Relaxed crystal structures

AcPdO3 (Pnma), relaxed in r2SCAN:
{"group": "Pbnm", "cell": {"a": 5.766, "b": 5.782, "c": 8.128}, "sites": [["Ac", "4c", 0.9928, 0.04, 0.25], ["Pd", "4b", 0.5, 0, 0], ["O", "4c", 0.0735, 0.4879, 0.25], ["O", "8d", 0.7141, 0.2856, 0.04]]}

Ac2Pd2O5 (Ima2), relaxed in r2SCAN:
{"group": "Ima2", "cell": {"a": 19.212, "b": 5.263, "c": 5.385}, "sites": [["Ac", "8c", 0.1308, -0.0252, 0.5], ["Pd", "4a", 0, 0, -0.0005], ["Pd", "4b", 0.25, 1.076, 0.9929], ["O", "8c", 0.96, 0.2517, 0.2482], ["O", "8c", 0.1451, 0.0541, -0.0004], ["O", "4b", 0.25, 0.8392, 0.7029]]}

AcRhO3 (Pnma), relaxed in r2SCAN:
{"group": "Pbnm", "cell": {"a": 5.718, "b": 5.694, "c": 8.062}, "sites": [["Ac", "4c", 0.9932, 0.0426, 0.25], ["Rh", "4b", 0.5, 0, 0], ["O", "4c", 0.0781, 0.4934, 0.25], ["O", "8d", 0.7085, 0.2913, 0.0413]]}

AcCoO3 (R-3c), relaxed in r2SCAN:
{"group": "R-3c", "cell": {"a": 5.527, "c": 13.506}, "sites": [["Ac", "6a", 0, 0, 0.25], ["Co", "6b", 0, 0, 0], ["O", "18e", 0.4884, 0, 0.25]]}
